Relaxed point defects in Ti2GeSi (P21/m)

Each is one defect in a periodic cell, named by the atoms that it adds and removes. Nearby atoms may have rearranged, and its site needn't be the most stable one. Unless it was free, the lattice is the bulk crystal's, which may come from another functional.

One interstitial Be atom (BeGe16Si16Ti32), relaxed in r2SCAN with the lattice free:
65
Lattice="-10.0666 0 -0.0258 5.0444 -7.3933 6.6642 10.0888 0 13.3283" pbc="T T T"
Ti -6.867 -0.925 2.049
Ti -1.846 -0.925 2.057
Ge -4.234 -0.925 2.979
Ge 0.812 -0.925 3
Ge -5.877 -2.778 3.64
Ge -0.833 -2.763 3.648
Ti -3.226 -2.786 4.55
Ti 1.804 -2.764 4.608
Ti -5.695 -4.619 5.535
Ti -0.631 -4.609 5.53
Ti -5.689 -0.925 5.519
Ti -0.644 -0.925 5.545
Si -3.252 -4.633 6.349
Si -3.25 -0.925 6.312
Si 1.786 -4.561 6.448
Si 1.785 -0.925 6.397
Si -1.797 -6.46 6.926
Si -1.831 -2.797 6.885
Si 3.214 -6.432 6.977
Si 3.228 -2.751 6.967
Ti 0.632 -6.482 7.754
Ti 5.66 -6.482 7.772
Ti 5.662 -2.765 7.755
Ti 0.589 -2.748 7.794
Ti -1.833 -0.925 8.558
Ti -1.827 -4.617 8.707
Ti 3.201 -4.603 8.757
Ti 3.21 -0.925 8.76
Ge 5.842 -4.654 9.622
Ge 0.802 -4.622 9.646
Ge 0.816 -0.925 9.665
Ge 5.87 -0.925 9.655
Ge -0.832 -6.465 10.304
Ge 4.212 -6.48 10.312
Ge -0.857 -2.75 10.329
Ge 4.217 -2.781 10.339
Be 7.755 -0.925 10.878
Ti 1.818 -6.457 11.214
Ti 1.803 -2.761 11.241
Ti 6.849 -6.479 11.272
Ti 6.809 -2.973 11.313
Ti -0.65 -4.625 12.199
Ti 4.413 -4.634 12.194
Ti 4.411 -0.925 12.205
Ti -0.537 -0.925 12.341
Si 1.792 -4.611 13.013
Si 1.867 -0.925 13.044
Si 6.867 -0.925 13.004
Si 6.831 -4.682 13.112
Si 3.213 -6.446 13.549
Si 8.272 -6.492 13.631
Si 3.247 -2.784 13.59
Si 8.258 -2.811 13.641
Ti 10.706 -6.478 14.42
Ti 5.676 -2.761 14.418
Ti 10.704 -2.761 14.436
Ti 5.633 -6.495 14.458
Ti 3.217 -4.626 15.371
Ti 8.245 -4.64 15.421
Ge 5.846 -4.622 16.31
Ge 10.887 -4.589 16.286
Ge 4.187 -6.493 16.993
Ge 9.261 -6.462 17.003
Ti 6.847 -6.482 17.905
Ti 11.854 -6.27 17.978
